Relaxed structures: In0.5625Al0.4375P/GaAs on In0.4375Ga0.5625As(001)

Each layer is strained to the substrate's lattice, and an alloy is one quasirandom cell.

Bulk In0.5625Al0.4375P, strained in its (001) plane (7 Al, 9 In and 16 P atoms), relaxed in r2SCAN+rVV10:
32
Lattice="8.2604 0 0 0 8.2604 0 0 0 11.0573" pbc="T T T"
Al 4.165 4.162 0.738
In 8.225 4.163 0.747
In 4.166 8.223 0.75
In 8.223 8.219 0.755
P 2.166 4.246 2.049
P 6.093 4.131 2.165
P 2.065 8.152 2.195
P 6.192 0 2.31
In 2.082 2.119 3.483
Al 6.178 2.115 3.493
Al 2.082 6.146 3.471
Al 6.177 6.147 3.483
P 4.13 6.093 4.749
P 8.259 6.079 4.72
P 8.149 2.174 4.834
P 4.242 2.165 4.865
Al 4.162 4.164 6.162
Al 8.228 4.163 6.154
In 4.165 8.224 6.166
In 8.221 8.223 6.161
P 2.065 4.133 7.37
P 6.195 4.248 7.486
P 2.071 0.004 7.573
P 6.183 8.156 7.689
In 2.087 2.125 8.956
In 6.177 2.124 8.959
In 2.086 6.141 8.954
Al 6.181 6.148 8.956
P 8.152 6.181 10.278
P 0.003 2.069 10.396
P 4.245 6.08 10.366
P 4.132 2.173 10.483

A superlattice of the two layers (11 Al, 24 As, 24 Ga, 13 In and 24 P atoms), relaxed in r2SCAN:
96
Lattice="8.2604 0 0 0 8.2604 0 0 0 33.0281" pbc="T T T"
Al 4.147 4.147 0.721
In 8.239 4.145 0.705
In 4.15 8.242 0.762
In 8.239 8.241 0.773
P 2.161 4.227 2.047
P 6.097 4.128 2.128
P 2.066 8.167 2.226
P 6.191 0.002 2.305
In 2.081 2.123 3.513
Al 6.178 2.118 3.485
Al 2.081 6.14 3.466
Al 6.178 6.143 3.467
P 4.133 6.087 4.741
P 8.256 6.074 4.714
P 8.14 2.175 4.841
P 4.252 2.166 4.871
Al 4.164 4.165 6.162
Al 8.225 4.164 6.155
In 4.167 8.219 6.168
In 8.218 8.218 6.165
P 2.065 4.134 7.368
P 6.195 4.25 7.487
P 2.071 0.004 7.58
P 6.182 8.155 7.701
In 2.087 2.133 8.964
In 6.178 2.132 8.967
In 2.086 6.135 8.96
Al 6.181 6.141 8.961
P 8.15 6.165 10.285
P 0.002 2.085 10.41
P 4.249 6.066 10.372
P 4.133 2.186 10.495
Al 4.167 4.166 11.831
In 8.221 4.167 11.847
In 4.17 8.219 11.789
In 8.218 8.215 11.795
P 2.17 4.256 13.153
P 2.066 8.139 13.214
P 6.088 4.136 13.286
P 6.191 8.258 13.347
In 2.086 2.081 14.517
Al 6.174 2.078 14.568
Al 2.085 6.182 14.553
Al 6.175 6.184 14.572
P 0.001 6.178 15.813
P 4.219 2.064 15.927
P 8.172 2.081 15.881
P 4.128 6.198 15.856
Ga 8.244 4.144 17.142
Ga 8.245 8.248 17.12
Ga 4.144 4.145 17.158
Ga 4.143 8.247 17.16
As 2.055 0.001 18.498
As 2.06 4.13 18.506
As 6.198 4.146 18.539
As 6.203 8.245 18.53
Ga 2.061 2.066 19.877
Ga 6.198 2.065 19.886
Ga 2.061 6.196 19.878
Ga 6.199 6.196 19.91
As 0.002 2.065 21.26
As 4.127 2.064 21.255
As 0.007 6.196 21.268
As 4.123 6.198 21.262
Ga 0.003 0.002 22.634
Ga 4.127 0.001 22.634
Ga 0.003 4.13 22.634
Ga 4.127 4.13 22.634
As 2.064 0.001 24.007
As 6.196 -0.001 24.003
As 2.063 4.129 24.009
As 6.197 4.131 24.005
Ga 2.063 2.063 25.377
Ga 6.198 2.063 25.376
Ga 2.063 6.197 25.38
Ga 6.198 6.197 25.379
As 4.129 2.065 26.738
As 4.13 6.195 26.745
As 0.002 2.058 26.755
As 0.001 6.201 26.761
Ga 0.002 0.003 28.15
Ga 4.129 0.003 28.109
Ga 0.002 4.126 28.119
Ga 4.129 4.126 28.11
As 2.089 0.003 29.51
As 6.173 0.008 29.499
As 2.07 4.126 29.489
As 6.192 4.122 29.477
Ga 6.175 6.187 30.841
Ga 2.089 2.073 30.884
Ga 6.175 2.074 30.879
Ga 2.089 6.186 30.869
As 0 2.045 32.202
As 8.246 6.212 32.163
As 4.133 2.149 32.297
As 4.15 6.109 32.258
